Relaxed structures: F-43m AlP(110) on Pn-3m SiC2N4(110)

3 cells of AlP(110) on 1 of SiC2N4(110), with [1-1-2] along [001]; the film is strained by −0.8% and −0.8% in the plane and +0.5% along its normal. The learned potential PET-MAD placed the film on the substrate, for up to three pairs of terminations. DFT then relaxed up to 6 Å on each side of the interface, with the rest of the substrate held and the rest of the film rigid, and the same atoms of each slab alone.

The strained slab of F-43m AlP(110) alone (30 Al and 30 P atoms), relaxed in r2SCAN+rVV10:
60
Lattice="6.6394 0 0 0 9.3895 0 0 0 32" pbc="T T F"
P 0.317 0.762 7.088
P 4.743 3.892 7.088
P 2.529 7.021 7.088
Al 4.942 1.687 7.702
Al 2.729 4.816 7.701
Al 0.516 7.946 7.7
Al 1.291 1.45 9.126
Al 5.717 4.581 9.125
Al 3.504 7.711 9.125
P 3.513 0.675 9.228
P 1.299 3.804 9.227
P 5.725 6.935 9.227
P 0.211 0.691 11.129
P 4.638 3.821 11.128
P 2.425 6.951 11.128
Al 4.623 1.464 11.172
Al 2.41 4.593 11.171
Al 0.196 7.723 11.171
P 3.508 0.681 13.086
Al 1.287 1.456 13.086
P 1.295 3.811 13.086
Al 5.714 4.586 13.086
P 5.721 6.94 13.086
Al 3.5 7.716 13.086
P 0.188 0.681 15.028
Al 4.607 1.456 15.028
P 4.614 3.811 15.028
Al 2.394 4.586 15.028
P 2.401 6.94 15.028
Al 0.181 7.716 15.028
P 3.508 0.681 16.971
Al 1.287 1.456 16.971
P 1.295 3.811 16.971
Al 5.714 4.586 16.971
P 5.721 6.94 16.971
Al 3.5 7.716 16.971
P 0.188 0.681 18.913
Al 4.607 1.456 18.913
P 4.614 3.811 18.913
Al 2.394 4.586 18.913
P 2.401 6.94 18.913
Al 0.181 7.716 18.913
Al 1.299 1.468 20.828
Al 5.725 4.598 20.828
Al 3.512 7.728 20.828
P 3.527 0.696 20.871
P 1.314 3.826 20.871
P 5.74 6.956 20.871
P 0.187 0.683 22.773
P 4.614 3.813 22.773
P 2.401 6.943 22.773
Al 4.604 1.458 22.872
Al 2.391 4.588 22.872
Al 0.177 7.718 22.872
Al 1.62 1.698 24.295
Al 6.046 4.828 24.295
Al 3.833 7.958 24.295
P 3.631 0.772 24.913
P 1.418 3.902 24.913
P 5.844 7.032 24.913
